Relaxed structures from a DFT study of Cl substituting for Si at the (011) twin boundary in MnP-type NiSi

They can include metastable forms and reference structures, such as a clean host or a free molecule. Learned potentials proposed many of the starting structures, and made any amorphous part.

A periodic cell (ClNi48Si47), relaxed in r2SCAN:
96
Lattice="10.2221 0 0 0 10.034 0 0 0 11.1379" pbc="T T T"
Cl 1.199 0.843 0.447
Si 6.037 0.838 0.435
Si 0.905 4.181 0.449
Si 6.019 4.18 0.44
Si 0.906 7.533 0.448
Si 6.019 7.533 0.441
Ni 7.624 2.515 1.042
Ni 2.518 5.856 1.03
Ni 7.621 5.856 1.028
Ni 7.624 9.195 1.042
Ni 2.556 2.603 1.106
Ni 2.555 9.115 1.103
Ni 5.081 2.495 1.714
Ni 5.079 5.856 1.709
Ni 10.177 5.857 1.716
Ni 5.081 9.217 1.715
Ni 10.113 2.593 1.764
Ni 10.111 9.117 1.765
Si 3.494 0.841 2.347
Si 8.583 0.838 2.313
Si 3.485 4.214 2.327
Si 8.579 4.202 2.31
Si 3.485 7.501 2.325
Si 8.577 7.51 2.31
Si 6.76 2.508 3.236
Si 1.645 5.857 3.224
Si 6.755 5.856 3.23
Si 6.76 9.205 3.236
Si 1.617 2.535 3.267
Si 1.617 9.178 3.265
Ni 0.041 0.841 3.819
Ni 5.165 0.839 3.837
Ni 0.032 4.226 3.842
Ni 5.164 4.189 3.821
Ni 0.032 7.489 3.842
Ni 5.163 7.524 3.821
Ni 2.594 0.838 4.511
Ni 7.711 0.839 4.507
Ni 2.602 4.198 4.51
Ni 7.705 4.184 4.5
Ni 2.601 7.516 4.508
Ni 7.705 7.529 4.5
Si 4.208 2.517 5.083
Si 9.308 2.524 5.075
Si 4.208 5.857 5.096
Si 9.296 5.857 5.12
Si 4.209 9.195 5.083
Si 9.308 9.19 5.074
Si 0.906 0.84 6.019
Si 6.032 0.84 6.024
Si 0.914 4.203 6.016
Si 6.028 4.184 6.019
Si 0.912 7.51 6.014
Si 6.029 7.528 6.019
Ni 2.519 2.53 6.572
Ni 7.63 2.511 6.606
Ni 2.525 5.858 6.608
Ni 7.616 5.855 6.607
Ni 2.518 9.183 6.571
Ni 7.631 9.201 6.605
Ni 5.083 2.516 7.284
Ni 10.174 2.533 7.26
Ni 5.067 5.856 7.283
Ni 10.186 5.856 7.296
Ni 5.083 9.196 7.284
Ni 10.174 9.18 7.26
Si 3.495 0.84 7.805
Si 8.588 0.84 7.857
Si 3.47 4.184 7.87
Si 8.579 4.187 7.872
Si 3.471 7.53 7.87
Si 8.579 7.525 7.871
Si 1.649 2.518 8.733
Si 1.648 9.194 8.733
Si 6.761 2.516 8.808
Si 1.649 5.857 8.814
Si 6.748 5.856 8.786
Si 6.762 9.196 8.809
Ni 5.172 0.838 9.385
Ni 10.215 0.84 9.35
Ni 0.048 4.183 9.379
Ni 5.155 4.195 9.381
Ni 0.047 7.53 9.379
Ni 5.155 7.518 9.38
Ni 2.652 0.837 9.903
Ni 7.735 0.841 10.075
Ni 2.595 4.16 10.065
Ni 7.705 4.207 10.066
Ni 7.705 7.505 10.067
Ni 2.595 7.553 10.064
Si 9.261 2.557 10.634
Si 4.185 5.856 10.648
Si 9.263 9.158 10.634
Si 4.217 2.522 10.652
Si 9.327 5.856 10.66
Si 4.22 9.19 10.653

A periodic cell (ClNi80Si79), relaxed in r2SCAN with the first 24 atoms held:
160
Lattice="5.111 6.4961 0 -5.111 6.4961 0 0 0 28.746" pbc="T T T"
Ni 1.278 2.086 0
Ni -1.278 2.733 0
Ni -1.278 5.334 0
Ni 3.833 5.334 0
Ni -3.833 5.981 0
Ni 1.278 5.981 0
Ni 1.278 8.582 0
Ni -1.278 9.229 0
Si -0.401 0.762 0.951
Si 0.401 4.01 0.951
Si -0.401 7.258 0.951
Si 0.401 10.507 0.951
Si -2.846 5.54 1.96
Si 2.265 5.54 1.96
Si -2.265 8.788 1.96
Si 2.846 8.788 1.96
Si -0.291 2.292 26.787
Si 0.291 5.54 26.787
Si -0.291 8.788 26.787
Si 0.291 12.036 26.787
Si -2.956 4.011 27.796
Si 2.155 4.01 27.796
Si -2.155 7.258 27.796
Si 2.956 7.258 27.796
Ni -1.215 4.213 2.679
Ni -3.891 7.458 2.68
Ni 1.22 7.46 2.682
Ni -1.216 10.707 2.681
Ni 1.319 3.664 3.069
Ni -1.314 6.911 3.069
Ni 3.799 6.91 3.066
Ni 1.32 10.16 3.067
Si -0.342 2.343 3.832
Si 0.348 5.593 3.836
Si -0.342 8.841 3.837
Si 0.351 12.087 3.837
Si -2.175 3.989 4.782
Si 2.93 3.986 4.784
Si -2.917 7.236 4.782
Si 2.195 7.235 4.782
Ni 1.245 2.688 5.577
Ni -1.235 5.935 5.582
Ni 3.879 5.934 5.578
Ni 1.253 9.19 5.575
Ni -1.309 2.102 5.911
Ni 1.323 5.346 5.91
Ni -3.781 5.351 5.918
Ni -1.31 8.602 5.918
Si 0.37 0.802 6.685
Si -0.353 4.043 6.706
Si 0.378 7.301 6.673
Si -0.347 10.546 6.686
Si -2.174 5.668 7.664
Si 2.933 5.663 7.656
Si -2.92 8.924 7.656
Si 2.216 8.928 7.655
Ni 1.244 4.378 8.444
Ni -1.223 7.633 8.406
Ni 3.885 7.611 8.428
Ni 1.256 10.858 8.438
Ni 1.336 7.04 8.74
Ni -1.294 3.793 8.798
Ni -3.786 7.019 8.756
Ni -1.286 10.265 8.759
Si -0.357 5.78 9.546
Si 0.385 2.466 9.565
Si 0.4 8.97 9.598
Si -0.359 12.218 9.572
Si -2.879 4.119 10.521
Si 2.266 4.117 10.469
Si -2.21 7.401 10.483
Si 2.896 7.365 10.501
Ni -1.246 2.69 11.3
Ni -3.872 6.024 11.287
Ni 1.3 6.085 11.271
Ni -1.222 9.316 11.304
Ni 1.4 2.176 11.623
Ni -1.348 5.655 11.607
Ni 3.752 5.477 11.671
Ni 1.365 8.809 11.734
Si -0.27 0.871 12.43
Cl 0.103 4.117 12.41
Si -0.258 7.467 12.422
Si 0.29 10.699 12.429
Si -2.928 5.7 13.427
Si 2.197 5.798 13.439
Si -2.164 8.966 13.421
Si 2.95 8.963 13.499
Ni -3.843 7.658 14.34
Ni 1.269 3.81 14.387
Ni -1.294 6.988 14.367
Ni 3.842 7.005 14.419
Ni 1.263 7.661 14.418
Ni 1.252 10.258 14.394
Ni -1.292 10.897 14.373
Ni -1.404 4.375 14.714
Si -0.431 8.964 15.331
Si 0.397 12.232 15.333
Si -0.363 2.451 15.368
Si 0.366 5.728 15.364
Si 2.235 4.172 16.33
Si -2.291 7.423 16.33
Si -2.93 4.198 16.419
Si 2.822 7.44 16.36
Ni 1.213 2.244 17.126
Ni -1.25 5.514 17.119
Ni 3.864 5.517 17.067
Ni 1.182 8.755 17.097
Ni -1.342 9.312 17.445
Ni -1.335 2.827 17.452
Ni -3.821 6.071 17.477
Ni 1.293 6.061 17.463
Si -0.38 0.89 18.235
Si 0.338 4.128 18.232
Si -0.379 7.38 18.239
Si 0.307 10.636 18.243
Si -2.21 5.747 19.2
Si 2.912 5.745 19.175
Si -2.931 8.987 19.199
Si 2.172 8.994 19.181
Ni -1.258 3.797 19.977
Ni -3.891 7.045 19.986
Ni 1.227 7.043 19.973
Ni -1.257 10.291 19.982
Ni 1.306 4.385 20.311
Ni -1.332 7.629 20.328
Ni 3.776 7.629 20.317
Ni 1.296 10.875 20.322
Si 0.347 2.439 21.09
Si -0.374 5.68 21.09
Si 0.349 8.927 21.093
Si -0.381 12.18 21.092
Si -2.203 4.054 22.057
Si 2.906 4.051 22.06
Si -2.933 7.303 22.061
Si 2.182 7.299 22.055
Ni -1.249 2.105 22.83
Ni -3.884 5.354 22.831
Ni 1.228 5.353 22.831
Ni -1.248 8.599 22.836
Ni 1.304 2.692 23.17
Ni -1.323 5.939 23.168
Ni 3.787 5.939 23.171
Ni 1.307 9.187 23.166
Si 0.36 0.743 23.965
Si -0.378 3.99 23.964
Si 0.363 7.238 23.963
Si -0.376 10.485 23.963
Si -2.907 5.592 24.91
Si 2.204 5.592 24.911
Si -2.215 8.841 24.913
Si 2.898 8.84 24.911
Ni 1.235 3.663 25.68
Ni -1.243 6.912 25.679
Ni 3.868 6.911 25.681
Ni 1.237 10.159 25.68
Ni -1.34 4.213 26.067
Ni -3.776 7.459 26.067
Ni 1.335 7.46 26.064
Ni -1.34 10.709 26.065

A periodic cell (ClNi80Si79), relaxed in r2SCAN with the first 24 atoms held:
160
Lattice="5.111 6.4961 0 -5.111 6.4961 0 0 0 28.746" pbc="T T T"
Ni 1.278 2.086 0
Ni -1.278 2.733 0
Ni -1.278 5.334 0
Ni 3.833 5.334 0
Ni -3.833 5.981 0
Ni 1.278 5.981 0
Ni 1.278 8.582 0
Ni -1.278 9.229 0
Si -0.401 0.762 0.951
Si 0.401 4.01 0.951
Si -0.401 7.258 0.951
Si 0.401 10.507 0.951
Si -2.846 5.54 1.96
Si 2.265 5.54 1.96
Si -2.265 8.788 1.96
Si 2.846 8.788 1.96
Si -0.291 2.292 26.787
Si 0.291 5.54 26.787
Si -0.291 8.788 26.787
Si 0.291 12.036 26.787
Si -2.956 4.011 27.796
Si 2.155 4.01 27.796
Si -2.155 7.258 27.796
Si 2.956 7.258 27.796
Ni -1.217 4.212 2.677
Ni -3.894 7.461 2.678
Ni 1.218 7.461 2.677
Ni -1.218 10.709 2.674
Ni 1.317 3.666 3.066
Ni -1.317 6.911 3.062
Ni 3.795 6.911 3.066
Ni 1.315 10.161 3.063
Si -0.345 2.345 3.832
Si 0.346 5.595 3.833
Si -0.35 8.842 3.83
Si 0.345 12.089 3.832
Si -2.184 3.991 4.776
Si 2.925 4 4.778
Si -2.924 7.244 4.777
Si 2.189 7.244 4.779
Ni 1.243 2.7 5.574
Ni -1.243 5.941 5.569
Ni 3.871 5.943 5.577
Ni 1.238 9.197 5.561
Ni -1.314 2.111 5.911
Ni -3.792 5.353 5.908
Ni 1.315 5.361 5.913
Ni -1.324 8.613 5.911
Si 0.369 0.811 6.676
Si -0.361 4.055 6.686
Si 0.353 7.315 6.66
Si -0.36 10.552 6.688
Si -2.189 5.678 7.645
Si 2.189 8.929 7.636
Si 2.917 5.684 7.655
Si -2.921 8.935 7.654
Ni 1.233 4.375 8.431
Ni -1.241 7.631 8.427
Ni 3.881 7.646 8.412
Ni 1.251 10.867 8.424
Ni 1.303 7.049 8.711
Ni -1.313 3.785 8.761
Ni -3.776 7.05 8.751
Ni -1.309 10.281 8.762
Si -0.388 5.742 9.531
Si -0.335 12.248 9.482
Si 0.384 2.487 9.593
Si 0.369 8.976 9.568
Si -2.902 4.107 10.516
Si 2.185 4.12 10.514
Si -2.225 7.403 10.517
Si 2.88 7.354 10.466
Ni 1.146 6.054 11.163
Ni -1.24 2.778 11.273
Ni -3.861 6.056 11.295
Ni -1.234 9.304 11.301
Ni 3.828 5.488 11.456
Ni 1.363 2.296 11.745
Ni -1.353 5.516 11.656
Ni 1.36 8.707 11.664
Si -0.262 0.924 12.409
Si 0.222 4.158 12.41
Si -0.287 7.418 12.402
Si 0.315 10.649 12.355
Cl 2.641 5.63 13.38
Si -2.954 5.694 13.408
Si 2.957 8.974 13.416
Si -2.089 8.921 13.475
Ni 1.258 7.622 14.346
Ni 1.276 10.271 14.337
Ni 1.241 3.656 14.373
Ni -1.263 4.373 14.381
Ni -1.255 6.94 14.372
Ni -3.811 7.587 14.378
Ni 3.898 7.089 14.46
Ni -1.26 10.727 14.723
Si -0.387 2.468 15.385
Si 0.386 5.675 15.368
Si -0.292 8.853 15.393
Si 0.434 12.184 15.386
Si -2.858 4.124 16.345
Si -2.268 7.391 16.335
Si 2.212 4.157 16.379
Si 2.834 7.423 16.381
Ni 1.219 2.222 17.11
Ni -1.228 5.471 17.096
Ni 3.893 5.485 17.095
Ni 1.227 8.716 17.191
Ni -1.324 2.793 17.495
Ni -3.781 6.028 17.49
Ni 1.308 6.033 17.488
Ni -1.308 9.28 17.455
Si -0.351 0.848 18.242
Si 0.349 4.102 18.247
Si -0.367 7.345 18.244
Si 0.346 10.606 18.256
Si -2.184 5.726 19.201
Si 2.924 5.725 19.189
Si -2.914 8.97 19.191
Si 2.193 8.981 19.246
Ni -1.232 3.781 19.996
Ni -3.868 7.025 19.993
Ni 1.242 7.026 19.999
Ni -1.241 10.276 19.989
Ni 1.319 4.365 20.323
Ni -1.319 7.613 20.327
Ni 3.802 7.612 20.329
Ni 1.319 10.872 20.338
Si 0.371 2.418 21.098
Si -0.361 5.67 21.102
Si 0.359 8.919 21.105
Si -0.366 12.162 21.101
Si -2.192 4.045 22.071
Si 2.92 4.046 22.066
Si -2.915 7.291 22.068
Si 2.194 7.298 22.068
Ni -1.234 2.098 22.837
Ni -3.871 5.348 22.838
Ni 1.24 5.349 22.835
Ni -1.237 8.594 22.842
Ni 1.318 2.686 23.175
Ni -1.312 5.931 23.18
Ni 3.796 5.934 23.175
Ni 1.314 9.182 23.182
Si 0.371 0.736 23.968
Si -0.365 3.983 23.968
Si 0.37 7.232 23.971
Si -0.369 10.482 23.97
Si -2.903 5.59 24.917
Si 2.21 5.59 24.915
Si -2.209 8.839 24.918
Si 2.903 8.839 24.916
Ni 1.24 3.662 25.683
Ni -1.239 6.91 25.683
Ni 3.872 6.91 25.682
Ni 1.24 10.157 25.684
Ni -1.337 4.212 26.066
Ni -3.774 7.459 26.069
Ni 1.339 7.459 26.07
Ni -1.338 10.708 26.07

A slab (ClNi80Si79), relaxed in r2SCAN with the first 24 atoms held:
160
Lattice="5.111 6.4961 0 -5.111 6.4961 0 0 0 40.47" pbc="T T F"
Si -0.293 2.347 19.711
Si 0.298 5.595 19.711
Si -0.293 8.843 19.711
Si 0.298 12.091 19.711
Si -2.95 4.055 20.719
Si 2.161 4.055 20.719
Si -2.156 7.303 20.719
Si 2.955 7.303 20.719
Ni 1.278 2.13 21.662
Ni -1.276 2.772 21.68
Ni -1.273 5.379 21.662
Ni 3.838 5.378 21.662
Ni -3.829 6.02 21.68
Ni 1.282 6.02 21.68
Ni 1.278 8.627 21.662
Ni -1.276 9.268 21.68
Si -0.399 0.802 22.62
Si 0.404 4.05 22.62
Si -0.399 7.298 22.62
Si 0.404 10.546 22.62
Si -2.842 5.568 23.636
Si 2.269 5.568 23.636
Si -2.263 8.816 23.636
Si 2.848 8.816 23.636
Cl -1.608 2.457 4.452
Si 2.94 8.99 6.441
Si -2.95 5.697 6.519
Si 2.153 5.701 6.511
Si -2.15 8.956 6.519
Ni 1.284 3.761 7.295
Ni -1.275 7.005 7.284
Ni 3.824 6.997 7.309
Ni 1.286 10.264 7.293
Ni -1.34 4.397 7.537
Ni -3.762 7.642 7.508
Ni 1.37 7.646 7.452
Ni -1.342 10.887 7.529
Si -0.356 2.446 8.171
Si 0.366 5.723 8.22
Si -0.33 8.943 8.201
Si 0.354 12.203 8.222
Si -2.896 4.237 9.271
Si 2.223 4.22 9.271
Si 2.872 7.445 9.271
Si -2.223 7.466 9.259
Ni 1.231 2.283 10.022
Ni -1.224 5.539 10.025
Ni 3.881 5.531 10.041
Ni 1.233 8.784 10.013
Ni -1.312 2.859 10.292
Ni -1.304 9.354 10.34
Ni -3.805 6.115 10.356
Ni 1.307 6.096 10.375
Si -0.363 0.935 11.135
Si 0.346 4.157 11.129
Si -0.35 7.425 11.13
Si 0.361 10.664 11.135
Si -2.196 5.809 12.093
Si 2.918 5.809 12.106
Si 2.207 9.045 12.081
Si -2.909 9.053 12.086
Ni -1.242 3.859 12.877
Ni -3.871 7.112 12.881
Ni 1.24 7.108 12.892
Ni -1.236 10.358 12.884
Ni 1.313 4.446 13.205
Ni -1.314 7.699 13.207
Ni 3.795 7.692 13.225
Ni 1.322 10.94 13.213
Si 0.363 2.503 13.996
Si -0.364 5.751 13.998
Si 0.368 8.997 13.995
Si -0.357 12.243 14
Si -2.191 4.112 14.963
Si 2.916 4.114 14.962
Si -2.912 7.362 14.96
Si 2.196 7.363 14.971
Ni -1.235 2.167 15.743
Ni -3.869 5.416 15.737
Ni 1.24 5.416 15.737
Ni -1.236 8.665 15.736
Ni 1.317 2.75 16.082
Ni -1.313 5.996 16.084
Ni 3.8 5.997 16.085
Ni 1.317 9.247 16.083
Si 0.371 0.802 16.876
Si -0.364 4.049 16.878
Si 0.367 7.299 16.876
Si -0.364 10.546 16.876
Si -2.902 5.647 17.825
Si 2.207 5.648 17.825
Si -2.204 8.895 17.823
Si 2.907 8.896 17.827
Ni 1.243 3.717 18.6
Ni -1.238 6.964 18.6
Ni 3.874 6.964 18.599
Ni 1.242 10.212 18.6
Ni -1.334 4.27 18.979
Ni -3.772 7.518 18.977
Ni 1.338 7.517 18.979
Ni -1.333 10.766 18.976
Ni -1.216 4.241 24.36
Ni -3.891 7.487 24.354
Ni 1.222 7.486 24.359
Ni -1.214 10.737 24.358
Ni 1.319 3.691 24.739
Ni -1.311 6.938 24.743
Ni 3.798 6.94 24.745
Ni 1.319 10.188 24.745
Si -0.339 2.372 25.511
Si 0.351 5.617 25.518
Si -0.341 8.868 25.512
Si 0.346 12.116 25.516
Si -2.187 4.016 26.469
Si 2.922 4.019 26.466
Si -2.923 7.262 26.465
Si 2.191 7.266 26.47
Ni 1.244 2.714 27.259
Ni -1.237 5.959 27.255
Ni 3.871 5.957 27.269
Ni 1.239 9.213 27.269
Ni -1.315 2.129 27.587
Ni -3.797 5.381 27.596
Ni 1.322 5.385 27.605
Ni -1.32 8.63 27.588
Si 0.351 0.829 28.38
Si -0.344 4.07 28.381
Si 0.344 7.325 28.369
Si -0.36 10.565 28.397
Si -2.187 5.67 29.334
Si -2.908 8.934 29.338
Si 2.207 8.926 29.342
Si 2.926 5.682 29.356
Ni 1.26 4.374 30.138
Ni -1.252 7.606 30.13
Ni 3.874 7.626 30.148
Ni 1.253 10.859 30.109
Ni -1.309 3.791 30.439
Ni -3.781 7.029 30.424
Ni 1.318 7.035 30.409
Ni -1.345 10.284 30.465
Si 0.386 2.5 31.19
Si -0.32 5.712 31.192
Si 0.324 8.974 31.2
Si -0.326 12.203 31.188
Si -2.904 3.911 32.241
Si 2.882 7.176 32.233
Si -2.203 7.139 32.262
Si 2.077 3.914 32.439
Ni -1.207 2.559 32.788
Ni 1.226 5.917 32.845
Ni -3.921 5.831 32.921
Ni -1.231 9.1 32.939
Ni 1.316 1.911 33.084
Ni -1.286 5.225 33.093
Ni 3.812 5.219 33.134
Ni 1.269 8.497 33.161
Si -0.389 0.72 33.844
Si -0.358 7.105 33.881
Si 0.37 10.423 33.899

A slab (ClNi80Si79), relaxed in r2SCAN with the first 24 atoms held:
160
Lattice="5.111 6.4961 0 -5.111 6.4961 0 0 0 40.47" pbc="T T F"
Si -0.293 2.347 19.711
Si 0.298 5.595 19.711
Si -0.293 8.843 19.711
Si 0.298 12.091 19.711
Si -2.95 4.055 20.719
Si 2.161 4.055 20.719
Si -2.156 7.303 20.719
Si 2.955 7.303 20.719
Ni 1.278 2.13 21.662
Ni -1.276 2.772 21.68
Ni -1.273 5.379 21.662
Ni 3.838 5.378 21.662
Ni -3.829 6.02 21.68
Ni 1.282 6.02 21.68
Ni 1.278 8.627 21.662
Ni -1.276 9.268 21.68
Si -0.399 0.802 22.62
Si 0.404 4.05 22.62
Si -0.399 7.298 22.62
Si 0.404 10.546 22.62
Si -2.842 5.568 23.636
Si 2.269 5.568 23.636
Si -2.263 8.816 23.636
Si 2.848 8.816 23.636
Si -2.957 5.706 6.501
Si 2.155 5.706 6.501
Si -2.151 8.955 6.502
Si 2.96 8.955 6.502
Ni 1.283 3.759 7.285
Ni -1.279 7.007 7.284
Ni 3.832 7.007 7.284
Ni 1.283 10.255 7.285
Ni -1.343 4.396 7.513
Ni -3.764 7.644 7.512
Ni 1.347 7.644 7.512
Ni -1.343 10.892 7.513
Si -0.347 2.459 8.21
Si 0.351 5.707 8.21
Si -0.347 8.955 8.21
Si 0.352 12.203 8.21
Si -2.886 4.221 9.261
Si 2.225 4.221 9.26
Si -2.221 7.469 9.26
Si 2.89 7.469 9.26
Ni 1.233 2.287 10.026
Ni -1.229 5.535 10.027
Ni 3.882 5.535 10.027
Ni 1.233 8.783 10.026
Ni -1.305 2.862 10.344
Ni -3.802 6.11 10.344
Ni 1.31 6.11 10.344
Ni -1.305 9.358 10.344
Si -0.355 0.925 11.129
Si 0.36 4.173 11.128
Si -0.355 7.421 11.129
Si 0.36 10.67 11.129
Si -2.197 5.814 12.093
Si 2.914 5.814 12.093
Si -2.909 9.062 12.092
Si 2.202 9.062 12.092
Ni -1.237 3.871 12.881
Ni -3.87 7.119 12.881
Ni 1.241 7.119 12.881
Ni -1.237 10.367 12.881
Ni 1.318 4.455 13.208
Ni -1.314 7.703 13.208
Ni 3.797 7.703 13.209
Ni 1.318 10.951 13.208
Si 0.365 2.511 13.998
Si -0.36 5.759 13.998
Si 0.365 9.007 13.998
Si -0.36 12.255 13.998
Si -2.194 4.118 14.962
Si 2.917 4.118 14.961
Si -2.912 7.366 14.962
Si 2.199 7.366 14.962
Ni -1.236 2.173 15.737
Ni -3.87 5.42 15.737
Ni 1.241 5.421 15.737
Ni -1.236 8.669 15.737
Ni 1.317 2.753 16.085
Ni -1.312 6.001 16.085
Ni 3.799 6.001 16.084
Ni 1.317 9.249 16.084
Si 0.368 0.806 16.876
Si -0.364 4.054 16.876
Si 0.368 7.302 16.876
Si -0.364 10.55 16.876
Si -2.904 5.649 17.825
Si 2.208 5.649 17.824
Si -2.202 8.897 17.825
Si 2.908 8.897 17.825
Ni 1.242 3.717 18.6
Ni -1.237 6.965 18.601
Ni 3.873 6.965 18.6
Ni 1.242 10.213 18.601
Ni -1.334 4.271 18.978
Ni -3.772 7.519 18.977
Ni 1.339 7.519 18.977
Ni -1.334 10.767 18.977
Ni -1.215 4.241 24.354
Ni -3.89 7.486 24.351
Ni 1.22 7.487 24.353
Ni -1.215 10.737 24.364
Ni 1.321 3.692 24.738
Ni -1.313 6.94 24.744
Ni 3.798 6.941 24.749
Ni 1.318 10.189 24.747
Si -0.337 2.374 25.507
Si 0.347 5.617 25.512
Si -0.342 8.868 25.516
Si 0.343 12.117 25.519
Si -2.181 4.012 26.465
Si 2.926 4.019 26.472
Si -2.919 7.26 26.462
Si 2.183 7.263 26.465
Ni 1.248 2.716 27.256
Ni -1.235 5.959 27.26
Ni 3.866 5.962 27.282
Ni 1.236 9.212 27.259
Ni -1.315 2.126 27.575
Ni -3.792 5.373 27.589
Ni 1.316 5.378 27.592
Ni -1.321 8.626 27.599
Si 0.383 0.833 28.354
Si -0.339 4.064 28.378
Si 0.349 7.323 28.377
Si -0.357 10.562 28.403
Si -2.181 5.684 29.341
Si 2.89 5.657 29.35
Si 2.2 8.932 29.331
Si -2.925 8.947 29.359
Ni 3.877 7.607 30.042
Ni -1.255 7.613 30.147
Ni 1.258 10.875 30.109
Ni 1.234 4.37 30.178
Ni -1.305 3.782 30.427
Ni -3.784 7.05 30.423
Ni 1.315 7.053 30.421
Ni -1.354 10.296 30.475
Si 0.334 8.989 31.189
Si -0.345 12.24 31.154
Si 0.292 2.465 31.273
Si -0.334 5.706 31.254
Si -2.849 3.966 32.206
Si 2.956 7.302 32.201
Si -2.2 7.159 32.257
Si 2.073 3.941 32.424
Ni 1.292 5.997 32.83
Ni -3.917 5.861 32.869
Ni -1.223 9.136 32.919
Ni 1.329 1.925 33.121
Ni -1.184 2.652 33.09
Ni 3.806 5.267 33.101
Ni 1.313 8.563 33.147
Ni -1.261 5.302 33.26
Si -0.288 7.217 33.832
Si 0.382 10.481 33.835
Si -0.354 0.677 33.908
Cl -1.046 3.935 34.989
